Relaxed point defects in SrSn2O3 (Pcca)

Each is one defect in a periodic cell, named by the atoms that it adds and removes. Nearby atoms may have rearranged, and its site needn't be the most stable one. Unless it was free, the lattice is the bulk crystal's, which may come from another functional.

Sc in place of one Sn atom (O24ScSn15Sr8, atomic moments summing to 0.4 μB), relaxed in HSE06:
48
Lattice="5.6861 9.6402 0 5.6861 -9.6402 0 5.6861 0 -9.831" pbc="T T T"
O 10.962 -1.712 -9.397
O 10.953 7.937 -9.362
O 8.947 1.492 -9.344
O 14.635 1.497 -9.301
Sn 10.625 -6.875 -9.028
Sn 10.633 2.702 -8.994
Sn 9.293 -2.863 -8.871
Sn 9.276 6.763 -8.892
Sr 7.08 -0.1 -8.641
Sr 12.749 -0.116 -8.629
O 5.728 1.591 -7.421
O 11.405 1.558 -7.395
O 8.577 -1.567 -7.345
O 14.211 -1.636 -7.344
Sr 4.194 0.061 -6.167
Sr 9.93 0.087 -6.096
Sc 6.451 2.546 -5.889
Sn 12.14 2.841 -5.878
Sn 7.787 -2.707 -5.755
Sn 7.773 6.876 -5.731
O 8.125 -7.96 -5.377
O 6.109 -1.458 -5.427
O 11.786 -1.538 -5.385
O 8.161 1.774 -5.34
O 5.298 1.732 -4.526
O 10.987 1.71 -4.46
O 8.941 -1.487 -4.399
O 8.95 8.141 -4.419
Sn 4.958 -2.714 -4.097
Sn 9.267 -6.764 -4.012
Sn 10.608 -2.735 -4.034
Sn 9.338 2.875 -3.914
Sr 7.089 0.078 -3.666
Sr 12.771 0.082 -3.694
O 5.722 -1.586 -2.485
O 11.413 -1.58 -2.456
O 2.908 1.589 -2.459
O 8.583 1.579 -2.423
Sr 4.224 -0.106 -1.211
Sr 9.924 -0.093 -1.183
Sn 6.441 -2.867 -0.952
Sn 2.109 2.722 -0.862
Sn 6.44 6.783 -0.924
Sn 7.792 2.716 -0.823
O 6.113 -8.139 -0.509
O 6.11 1.476 -0.506
O 2.431 -1.706 -0.434
O 8.119 -1.71 -0.446

Sc in place of one Sn atom (O24ScSn15Sr8, charge -1), loosely relaxed in HSE06:
48
Lattice="5.6861 9.6402 0 5.6861 -9.6402 0 5.6861 0 -9.831" pbc="T T T"
O 10.963 -1.716 -9.4
O 8.948 1.468 -9.366
O 14.623 1.487 -9.275
O 10.954 7.943 -9.349
Sn 10.622 -6.829 -9.055
Sn 10.622 2.69 -9.008
Sn 9.306 -2.891 -8.879
Sn 9.279 6.757 -8.878
Sr 7.087 -0.099 -8.641
Sr 12.741 -0.123 -8.63
O 5.722 1.562 -7.442
O 11.394 1.55 -7.396
O 8.587 -1.584 -7.347
O 14.202 -1.645 -7.328
Sr 4.195 0.067 -6.166
Sr 9.927 0.083 -6.085
Sc 6.43 2.538 -5.934
Sn 12.128 2.842 -5.884
Sn 7.801 -2.728 -5.745
Sn 7.792 6.874 -5.689
O 6.12 -1.454 -5.453
O 8.108 -7.958 -5.384
O 11.795 -1.536 -5.365
O 8.145 1.774 -5.349
O 5.288 1.743 -4.543
O 10.974 1.72 -4.456
O 8.947 -1.483 -4.397
O 8.973 8.186 -4.385
Sn 4.976 -2.706 -4.106
Sn 9.257 -6.733 -4.037
Sn 10.606 -2.744 -4.027
Sn 9.314 2.875 -3.91
Sr 7.077 0.088 -3.694
Sr 12.772 0.095 -3.69
O 5.745 -1.592 -2.481
O 2.918 1.604 -2.47
O 11.413 -1.57 -2.449
O 8.568 1.571 -2.416
Sr 4.229 -0.113 -1.226
Sr 9.931 -0.082 -1.159
Sn 7.784 -6.91 -0.862
Sn 6.452 -2.885 -0.943
Sn 6.445 6.799 -0.917
Sn 7.803 2.723 -0.797
O 6.121 -8.158 -0.517
O 6.106 1.457 -0.507
O 2.435 -1.698 -0.433
O 8.129 -1.712 -0.432

Sb in place of one Sn atom (O24SbSn15Sr8, charge -3), loosely relaxed in r2SCAN+rVV10:
48
Lattice="5.6861 9.6402 0 5.6861 -9.6402 0 5.6861 0 -9.831" pbc="T T T"
O 14.574 1.798 -9.726
O 9.019 1.795 -9.359
O 11.039 -1.271 -9.303
O 10.935 8.516 -9.199
Sn 9.327 -2.524 -9.127
Sn 15.007 -2.49 -9.087
Sn 10.471 -6.652 -8.935
Sr 12.962 0.304 -8.62
Sn 10.629 2.901 -8.645
Sr 7.259 0.512 -8.208
O 8.516 -1.617 -7.432
O 14.085 -1.609 -7.385
O 5.309 1.798 -7.316
O 11.344 1.526 -7.185
Sb 6.556 3.922 -6.478
Sr 4.406 -0.174 -6.123
Sn 7.852 -3.015 -5.978
Sr 10.204 -0.37 -6.036
Sn 7.784 6.605 -5.936
O 8.15 0.879 -5.705
O 8.152 -8.407 -5.38
O 6.148 -1.931 -5.385
Sn 12.019 2.415 -5.3
O 11.886 -1.993 -5.16
Sn 8.65 2.638 -4.777
O 9.033 7.585 -4.556
O 8.996 -1.997 -4.486
Sn 9.449 -7.213 -4.094
O 11.156 0.925 -4.142
Sn 5.045 -3.082 -3.949
O 4.898 0.736 -3.859
Sn 10.66 -3.069 -3.755
Sr 7.15 -0.261 -3.773
Sr 13.121 -0.388 -3.552
O 8.189 1.679 -2.754
O 5.642 -1.755 -2.402
O 2.653 1.646 -2.405
O 11.344 -1.627 -2.303
Sr 10.152 0.461 -1.6
Sr 4.427 0.28 -1.322
Sn 7.653 2.958 -1.194
Sn 7.808 -6.683 -0.891
Sn 6.496 -2.622 -0.712
O 8.153 -1.285 -0.59
Sn 6.45 7.194 -0.559
O 2.469 -1.203 -0.536
O 6.143 -7.793 -0.335
O 6.069 1.863 -0.342

Sb in place of one Sn atom (O24SbSn15Sr8, charge -2, atomic moments summing to 0.4 μB), loosely relaxed in r2SCAN+rVV10:
48
Lattice="5.6861 9.6402 0 5.6861 -9.6402 0 5.6861 0 -9.831" pbc="T T T"
O 10.957 -1.449 -9.377
O 8.977 1.599 -9.412
O 14.581 1.658 -9.344
O 10.972 8.214 -9.305
Sn 9.278 -2.666 -9.061
Sn 9.302 6.943 -8.972
Sn 10.567 2.825 -8.857
Sn 10.561 -6.77 -8.727
Sr 12.806 0.087 -8.613
Sr 7.162 0.163 -8.533
O 8.505 -1.593 -7.419
O 14.165 -1.588 -7.376
O 11.349 1.577 -7.329
O 5.656 1.591 -7.218
Sb 7.037 3.144 -6.275
Sr 4.303 -0.078 -6.071
Sr 9.995 -0.099 -6.136
Sn 7.79 -2.866 -5.882
Sn 7.71 6.724 -5.895
Sn 12.112 2.71 -5.697
O 8.131 1.37 -5.505
O 8.104 -8.159 -5.433
O 6.086 -1.739 -5.427
O 11.757 -1.708 -5.353
O 8.91 -1.695 -4.481
O 8.897 7.81 -4.479
O 10.947 1.443 -4.405
Sn 9.203 2.716 -4.105
Sn 9.404 -7.065 -4
Sn 4.94 -2.925 -4.024
Sn 10.586 -2.843 -3.945
Sr 7.055 -0.047 -3.769
O 4.818 0.874 -3.846
Sr 12.872 -0.104 -3.715
O 5.687 -1.704 -2.461
O 8.414 1.55 -2.484
O 11.318 -1.527 -2.434
O 2.558 1.668 -2.403
Sr 4.311 0.148 -1.406
Sr 9.996 0.165 -1.212
Sn 7.751 2.831 -0.927
Sn 7.726 -6.75 -0.816
Sn 6.455 -2.734 -0.825
Sn 6.426 6.989 -0.838
O 8.143 -1.488 -0.506
O 2.416 -1.422 -0.539
O 6.08 1.672 -0.443
O 6.045 -7.897 -0.309

Sb in place of one Sn atom (O24SbSn15Sr8, charge +1), loosely relaxed in HSE06:
48
Lattice="5.6861 9.6402 0 5.6861 -9.6402 0 5.6861 0 -9.831" pbc="T T T"
O 8.939 1.602 -9.354
O 10.949 -1.605 -9.347
O 14.651 1.615 -9.344
O 10.947 8.049 -9.348
Sn 10.618 -6.814 -8.967
Sn 9.264 6.847 -8.961
Sn 9.266 -2.791 -8.932
Sn 10.632 2.781 -8.943
Sr 7.113 -0.023 -8.648
Sr 12.789 -0.012 -8.644
O 8.511 -1.58 -7.371
O 14.199 -1.594 -7.386
O 11.376 1.566 -7.379
O 5.755 1.62 -7.309
Sr 4.242 -0.049 -6.138
Sr 9.963 -0.03 -6.142
Sn 7.761 -2.78 -5.807
Sb 6.437 2.677 -5.795
Sn 12.116 2.777 -5.833
Sn 7.753 6.853 -5.823
O 8.128 -8.043 -5.386
O 6.087 -1.58 -5.374
O 11.772 -1.594 -5.392
O 8.046 1.627 -5.417
O 10.933 1.599 -4.455
O 5.329 1.664 -4.505
O 8.927 8.037 -4.465
O 8.934 -1.587 -4.441
Sn 9.222 -6.826 -4.028
Sn 4.918 -2.791 -4.025
Sn 10.612 -2.775 -4.016
Sn 9.313 2.809 -3.982
Sr 7.133 -0.064 -3.658
Sr 12.79 -0.013 -3.712
O 5.656 -1.584 -2.457
O 11.364 -1.576 -2.456
O 2.862 1.588 -2.473
O 8.544 1.582 -2.471
Sr 4.252 -0.015 -1.182
Sr 9.954 -0.007 -1.195
Sn 7.799 -6.846 -0.886
Sn 6.417 -2.791 -0.89
Sn 7.777 2.788 -0.896
Sn 6.421 6.849 -0.891
O 2.418 -1.605 -0.473
O 8.103 -1.595 -0.5
O 6.109 1.595 -0.489
O 6.094 -8.012 -0.449

Sb in place of one Sn atom (O24SbSn15Sr8, atomic moments summing to 0.5 μB), loosely relaxed in HSE06:
48
Lattice="5.6861 9.6402 0 5.6861 -9.6402 0 5.6861 0 -9.831" pbc="T T T"
O 10.94 -1.471 -9.368
O 8.943 1.648 -9.371
O 14.594 1.68 -9.358
O 10.967 8.131 -9.356
Sn 9.265 -2.681 -9.041
Sn 9.29 6.914 -8.966
Sn 10.603 2.817 -8.884
Sn 10.53 -6.783 -8.841
Sr 7.139 0.06 -8.674
Sr 12.803 0.058 -8.616
O 8.493 -1.559 -7.423
O 14.199 -1.583 -7.368
O 11.361 1.587 -7.338
O 5.704 1.584 -7.236
Sr 9.992 -0.076 -6.151
Sb 6.779 2.881 -6.168
Sr 4.302 -0.105 -6.008
Sn 7.792 -2.839 -5.884
Sn 7.745 6.794 -5.865
Sn 12.153 2.733 -5.746
O 8.074 1.554 -5.469
O 8.115 -8.128 -5.396
O 6.098 -1.732 -5.373
O 11.777 -1.654 -5.392
O 8.934 -1.652 -4.504
O 8.912 7.849 -4.454
O 10.918 1.528 -4.41
Sn 9.396 -7.063 -3.967
Sn 4.947 -2.909 -3.988
Sn 10.601 -2.809 -4.007
Sn 9.286 2.747 -4.019
O 4.924 0.965 -3.872
Sr 7.08 -0.093 -3.7
Sr 12.837 -0.075 -3.711
O 11.311 -1.549 -2.464
O 8.49 1.581 -2.485
O 5.693 -1.697 -2.436
O 2.588 1.664 -2.396
Sr 4.314 0.132 -1.385
Sr 9.962 0.079 -1.196
Sn 7.742 2.836 -0.931
Sn 6.422 6.923 -0.899
Sn 7.731 -6.754 -0.834
Sn 6.432 -2.752 -0.806
O 2.409 -1.487 -0.56
O 8.121 -1.523 -0.483
O 6.095 1.678 -0.447
O 6.018 -7.894 -0.341

Sb in place of one Sn atom (O24SbSn15Sr8, charge -1), loosely relaxed in HSE06:
48
Lattice="5.6861 9.6402 0 5.6861 -9.6402 0 5.6861 0 -9.831" pbc="T T T"
O 10.949 -1.491 -9.376
O 8.982 1.578 -9.409
O 14.587 1.656 -9.352
O 10.974 8.136 -9.355
Sn 9.268 -2.686 -9.038
Sn 9.301 6.915 -8.953
Sn 10.577 2.799 -8.878
Sn 10.546 -6.819 -8.781
Sr 7.143 0.093 -8.627
Sr 12.799 0.056 -8.62
O 8.506 -1.569 -7.417
O 14.195 -1.585 -7.361
O 11.371 1.584 -7.337
O 5.648 1.531 -7.248
Sb 6.905 2.932 -6.332
Sr 9.984 -0.058 -6.142
Sr 4.286 -0.067 -6.008
Sn 7.793 -2.822 -5.868
Sn 7.74 6.778 -5.855
Sn 12.142 2.746 -5.74
O 8.123 1.487 -5.477
O 8.106 -8.108 -5.398
O 6.089 -1.716 -5.388
O 11.771 -1.662 -5.384
O 8.924 -1.637 -4.49
O 10.927 1.543 -4.412
O 8.907 7.839 -4.445
Sn 9.227 2.73 -4.082
Sn 4.957 -2.896 -3.996
Sn 10.593 -2.8 -3.989
Sn 9.406 -7.043 -3.948
O 4.842 0.918 -3.823
Sr 12.843 -0.051 -3.717
Sr 7.051 -0.021 -3.746
O 11.323 -1.526 -2.459
O 8.482 1.593 -2.485
O 5.717 -1.688 -2.449
O 2.555 1.668 -2.379
Sr 4.304 0.132 -1.401
Sr 9.966 0.101 -1.196
Sn 7.75 2.829 -0.912
Sn 6.425 6.94 -0.896
Sn 7.733 -6.766 -0.791
Sn 6.445 -2.752 -0.824
O 2.414 -1.488 -0.545
O 8.13 -1.531 -0.475
O 6.1 1.664 -0.451
O 6.019 -7.906 -0.332

Sb in place of one Sn atom (O24SbSn15Sr8, charge -2, atomic moments summing to 0.5 μB), loosely relaxed in HSE06:
48
Lattice="5.6861 9.6402 0 5.6861 -9.6402 0 5.6861 0 -9.831" pbc="T T T"
O 10.953 -1.461 -9.389
O 8.979 1.628 -9.432
O 14.591 1.673 -9.354
O 10.964 8.202 -9.32
Sn 9.271 -2.664 -9.06
Sn 9.296 6.943 -8.973
Sn 10.564 2.833 -8.848
Sn 10.58 -6.777 -8.701
Sr 12.812 0.096 -8.631
Sr 7.168 0.18 -8.55
O 8.507 -1.592 -7.42
O 14.163 -1.597 -7.374
O 11.349 1.571 -7.337
O 5.65 1.564 -7.223
Sb 7.073 3.15 -6.285
Sr 9.992 -0.095 -6.116
Sr 4.301 -0.082 -6.05
Sn 7.793 -2.865 -5.887
Sn 7.714 6.703 -5.903
Sn 12.1 2.704 -5.704
O 8.129 1.375 -5.492
O 8.095 -8.15 -5.425
O 6.088 -1.759 -5.408
O 11.765 -1.735 -5.345
O 8.917 -1.715 -4.488
O 8.893 7.772 -4.487
O 10.941 1.458 -4.417
Sn 9.192 2.729 -4.107
Sn 9.392 -7.069 -3.999
Sn 4.946 -2.936 -4.017
Sn 10.592 -2.847 -3.94
Sr 7.049 -0.038 -3.775
O 4.818 0.89 -3.839
Sr 12.868 -0.1 -3.727
O 5.688 -1.714 -2.459
O 8.412 1.554 -2.481
O 11.319 -1.527 -2.435
O 2.547 1.674 -2.405
Sr 4.317 0.165 -1.405
Sr 9.998 0.174 -1.201
Sn 7.763 2.838 -0.926
Sn 7.722 -6.739 -0.824
Sn 6.45 -2.739 -0.824
Sn 6.418 6.991 -0.838
O 8.135 -1.501 -0.492
O 2.413 -1.435 -0.537
O 6.085 1.701 -0.431
O 6.047 -7.876 -0.307

Sb in place of one Sn atom (O24SbSn15Sr8, charge -3), loosely relaxed in HSE06:
48
Lattice="5.6861 9.6402 0 5.6861 -9.6402 0 5.6861 0 -9.831" pbc="T T T"
O 14.571 1.837 -9.808
O 11.005 -1.289 -9.302
O 9.006 1.826 -9.346
O 10.919 8.382 -9.287
Sn 14.989 -2.569 -9.107
Sn 9.298 -2.533 -9.103
Sn 10.454 -6.747 -8.817
Sr 13.009 0.312 -8.649
Sn 10.641 2.899 -8.65
Sr 7.217 0.473 -8.257
O 10.82 -8.213 -7.5
O 8.505 -1.62 -7.411
O 14.104 -1.637 -7.38
O 11.383 1.53 -7.199
Sb 6.72 4.213 -6.389
Sr 4.397 -0.233 -6.055
Sn 7.875 -3.013 -5.953
Sr 10.179 -0.315 -6.035
Sn 7.749 6.683 -5.941
O 8.149 0.96 -5.695
O 8.166 -8.384 -5.341
O 6.153 -1.987 -5.34
Sn 12.054 2.423 -5.325
O 11.893 -1.913 -5.165
Sn 8.721 2.661 -4.741
O 9.007 7.524 -4.55
O 9.008 -1.972 -4.491
O 11.166 0.977 -4.152
Sn 3.787 2.417 -4.076
Sn 5.049 -3.106 -3.911
Sn 10.677 -3.035 -3.779
Sr 7.145 -0.242 -3.791
O 4.908 0.741 -3.829
Sr 13.122 -0.335 -3.55
O 8.19 1.706 -2.782
O 5.647 -1.775 -2.391
O 2.671 1.69 -2.388
O 11.357 -1.603 -2.341
Sr 10.194 0.514 -1.622
Sr 4.418 0.287 -1.297
Sn 7.639 2.97 -1.22
Sn 7.813 -6.643 -0.876
Sn 6.449 -2.658 -0.684
Sn 6.45 7.144 -0.632
O 8.109 -1.358 -0.543
O 2.443 -1.222 -0.507
O 6.145 -7.732 -0.35
O 6.071 1.871 -0.341
